Relaxed structures from a DFT study of interstitial Ru in SiC (P63mc); 4H polytype

They can include metastable forms, forms that only their symmetry keeps from distorting, and reference structures, such as a clean host or a free molecule. Many lattices were held, and may come from another functional. Learned potentials proposed many of the starting structures, and made any amorphous part.

A supercell with the defect (80 C, 1 Ru and 80 Si atoms, charge +2), relaxed in r2SCAN:
161
Lattice="-6.1558 10.6622 0 7.6948 -2.6655 -10.0772 -12.3116 -5.3311 0" pbc="T T T"
Si -3.077 -5.329 -10.074
Si -4.618 -2.666 -10.074
Si -1.542 -2.668 -10.075
Si -6.152 0 -10.074
Si -3.077 0 -10.074
C -6.158 -5.331 -8.186
C -3.076 -5.331 -8.185
C -7.696 -2.666 -8.186
C -4.619 -2.665 -8.187
C -1.549 -2.67 -8.189
C 1.519 -2.658 -8.196
C 4.507 -2.606 -8.245
C -9.221 -0.009 -8.183
C -6.153 0.003 -8.185
C -3.078 0 -8.188
C -0.012 -0.022 -8.194
C 3.068 -0.004 -8.2
C 1.535 2.538 -8.243
C -10.77 2.68 -8.184
C -7.579 2.733 -8.243
C -4.59 2.673 -8.194
C -1.532 2.665 -8.187
C -3.075 5.335 -8.189
C -0.011 5.324 -8.184
C -6.139 5.351 -8.194
Si -6.152 -3.551 -7.555
Si -3.082 -3.55 -7.555
Si -0.009 -3.543 -7.559
Si -4.611 -0.89 -7.555
Si -1.549 -0.9 -7.557
Si 1.53 -0.891 -7.558
Si 4.596 -0.852 -7.559
Si -0.029 1.729 -7.558
Si 3.099 1.742 -7.559
Si -6.098 1.777 -7.559
Si -3.069 1.773 -7.557
Si -9.019 1.903 -7.635
Si 1.535 4.197 -7.634
Si -4.614 4.447 -7.557
Si -7.668 4.493 -7.558
Si -3.133 7.106 -7.559
Si -0.212 7.227 -7.635
Si -4.616 -6.195 -7.535
Si -7.673 -0.899 -7.537
Si -1.56 4.43 -7.535
Ru -10.77 0.889 -6.873
C -7.698 -6.217 -5.667
C -9.233 -3.558 -5.668
C -6.155 -3.553 -5.663
C -3.078 -3.55 -5.662
C -7.682 -0.895 -5.656
C -4.615 -0.889 -5.663
C -1.54 -0.89 -5.663
C 1.537 -0.888 -5.664
C -6.15 1.78 -5.67
C -3.077 1.774 -5.665
C -0.002 1.772 -5.667
C -7.692 4.448 -5.668
C -4.619 4.445 -5.665
C -1.555 4.434 -5.652
C -10.772 4.46 -5.653
C -6.158 7.111 -5.664
C -3.084 7.11 -5.667
C -10.776 -0.916 -5.634
C -12.335 1.792 -5.637
C -9.21 1.793 -5.636
Si -6.161 -5.321 -5.033
Si -7.689 -2.674 -5.033
Si -4.615 -2.663 -5.037
Si -1.539 -2.664 -5.039
Si -9.179 -0.031 -4.977
Si -6.141 0.002 -5.036
Si -3.076 -0.003 -5.039
Si -0.004 -0.008 -5.038
Si 3.071 -0.004 -5.034
Si 1.538 2.631 -5.03
Si -10.771 2.731 -4.976
Si -7.664 2.684 -5.035
Si -4.608 2.669 -5.041
Si -1.545 2.652 -5.031
Si -9.224 5.345 -5.032
Si -6.151 5.338 -5.038
Si -3.092 5.334 -5.032
Si -0.057 5.298 -4.975
Si -4.625 8 -5.037
Si -1.568 8.012 -5.031
C -10.773 -2.666 -3.151
C -7.694 -2.664 -3.152
C -4.616 -2.666 -3.151
C -6.157 0.001 -3.155
C -13.851 2.665 -3.151
C -7.697 2.663 -3.158
C -4.614 2.667 -3.16
C -12.309 5.331 -3.151
C -6.156 5.331 -3.151
C -9.231 -5.33 -3.148
C -12.316 -0.002 -3.122
C -9.233 -0.003 -3.125
C -3.078 -0.001 -3.15
C 0 -0.001 -3.149
C -10.773 2.669 -3.123
C -1.538 2.663 -3.146
C -9.231 5.331 -3.148
C -3.079 5.332 -3.147
C -7.694 7.996 -3.15
C -4.617 7.996 -3.149
Si -10.774 -4.446 -2.522
Si -7.686 -4.438 -2.528
Si -12.314 -1.788 -2.506
Si -9.231 -1.787 -2.508
Si -6.152 -1.776 -2.522
Si -3.078 -1.779 -2.526
Si -13.86 0.891 -2.506
Si -10.773 0.888 -2.501
Si -7.687 0.89 -2.512
Si -4.62 0.891 -2.534
Si -1.539 0.886 -2.522
Si -6.152 3.548 -2.534
Si -15.392 3.554 -2.521
Si -12.317 3.561 -2.507
Si -9.225 3.561 -2.509
Si -3.078 3.553 -2.519
Si -10.769 6.222 -2.52
Si -7.694 6.221 -2.524
Si -4.617 6.219 -2.522
Si -6.156 8.884 -2.527
C -10.77 -4.442 -0.623
C -12.311 -1.78 -0.617
C -9.233 -1.781 -0.62
C -6.15 -1.773 -0.628
C -13.852 0.89 -0.617
C -10.774 0.888 -0.618
C -7.699 0.886 -0.626
C -4.631 0.895 -0.647
C -1.539 0.888 -0.622
C -6.16 3.536 -0.647
C -15.387 3.556 -0.623
C -12.312 3.556 -0.619
C -9.231 3.555 -0.62
C -3.078 3.554 -0.623
C -13.83 6.23 -0.642
C -10.765 6.221 -0.626
C -7.692 6.219 -0.624
C -4.617 6.218 -0.622
C -9.232 8.886 -0.625
C -6.154 8.885 -0.625
Si -3.103 0.012 -0.054
Si -15.36 5.347 -0.052
Si -6.157 5.302 -0.054
Si -7.687 -2.658 -0.006
Si -6.162 0.001 -0.009
Si 0.001 -0.007 -0.022
Si -7.699 2.657 -0.005
Si -4.62 2.664 -0.015
Si -1.539 2.667 0
Si -12.3 5.334 -0.005
Si -9.233 5.33 -0.002
Si -3.076 5.329 -0.001
Si -10.773 7.996 -0.005
Si -7.69 7.999 -0.023
Si -4.621 7.999 -0.021
